Relaxed crystal structures

CsDyBeTe3 (Cmcm), relaxed in HSE06:
{"group": "Cmcm", "cell": {"a": 4.302, "b": 17.196, "c": 11.606}, "sites": [["Cs", "4c", 0, 0.2583, 0.25], ["Dy", "4a", 0, 0, 0], ["Be", "4c", 0, 0.5358, 0.25], ["Te", "4c", 0, 0.947, 0.25], ["Te", "8f", 0, 0.3846, 0.5742]]}

Cu2HgGeTe4 (I-42m), relaxed in HSE06:
{"group": "I-42m", "cell": {"a": 6.19, "c": 12.032}, "sites": [["Cu", "4d", 0, 0.5, 0.25], ["Hg", "2a", 0, 0, 0], ["Ge", "2b", 0, 0, 0.5], ["Te", "8i", 0.2341, 0.2341, 0.3644]]}

ZnBeTe2 (P-4m2), relaxed in HSE06:
{"group": "P-4m2", "cell": {"a": 4.147, "c": 5.943}, "sites": [["Zn", "1a", 0, 0, 0], ["Be", "1c", 0.5, 0.5, 0.5], ["Te", "2g", 0, 0.5, 0.2728]]}

ZnBeTe2 (I-42d), relaxed in HSE06:
{"group": "I-42d", "cell": {"a": 5.907, "c": 11.667}, "sites": [["Zn", "4a", 0, 0, 0], ["Be", "4b", 0, 0, 0.5], ["Te", "8d", 0.279, 0.25, 0.125]]}

Sm2C2Te (C2/c), relaxed in HSE06:
{"group": "C2/c", "cell": {"a": 14.427, "b": 4.21, "c": 7.174, "beta": 101.74}, "sites": [["Sm", "8f", 0.1511, 0.1835, 0.1396], ["C", "8f", 0.2306, 0.3704, 0.5346], ["Te", "4e", 0, 0.7019, 0.25]]}

Sm2C2Te (C2/m), relaxed in HSE06:
{"group": "C2/m", "cell": {"a": 7.483, "b": 3.984, "c": 7.689, "beta": 112.89}, "sites": [["Sm", "4i", 0.2155, 0, 0.1989], ["C", "4i", 0.4387, 0, 0.0417], ["Te", "2c", 0, 0, 0.5]]}
